Relaxed structures: Pm-3m AuZn(110) on P21/m HfSe3(001)

3 cells of AuZn(110) on 2 of HfSe3(001), with [1-11] along [100]; the film is strained by −1.1% and −3.2% in the plane and +2.7% along its normal. The learned potential PET-MAD placed the film on the substrate, for up to three pairs of terminations. DFT then relaxed up to 6 Å on each side of the interface, with the rest of the substrate held and the rest of the film rigid, and the same atoms of each slab alone.

The strained slab of Pm-3m AuZn(110) alone (18 Au and 18 Zn atoms), relaxed in r2SCAN+rVV10:
36
Lattice="0 5.3766 0 -7.4461 0 0 0 0 25.6" pbc="T T F"
Zn -4.032 1.607 7.019
Zn -6.513 3.399 7.022
Zn -1.549 5.189 7.019
Au -6.513 0.71 7.105
Au -1.549 2.5 7.1
Au -4.03 4.295 7.1
Zn -0.31 1.609 9.319
Zn -2.79 3.396 9.316
Zn -5.271 5.186 9.318
Au -2.79 0.708 9.456
Au -5.272 2.498 9.455
Au -0.309 4.296 9.455
Au -6.515 0.707 11.641
Au -1.552 2.5 11.642
Au -4.033 4.29 11.641
Zn -4.033 1.601 11.683
Zn -6.515 3.394 11.681
Zn -1.551 5.187 11.683
Au -2.793 0.705 13.929
Zn -0.311 1.601 13.929
Au -5.275 2.498 13.929
Zn -2.793 3.394 13.929
Au -0.311 4.29 13.929
Zn -5.275 5.186 13.929
Au -6.517 0.706 16.17
Zn -4.034 1.604 16.216
Au -1.553 2.498 16.17
Zn -6.516 3.396 16.216
Au -4.035 4.291 16.17
Zn -1.552 5.188 16.216
Au -2.792 0.703 18.465
Au -5.274 2.496 18.465
Au -0.31 4.288 18.465
Zn -0.31 1.601 18.579
Zn -2.792 3.393 18.579
Zn -5.274 5.186 18.579
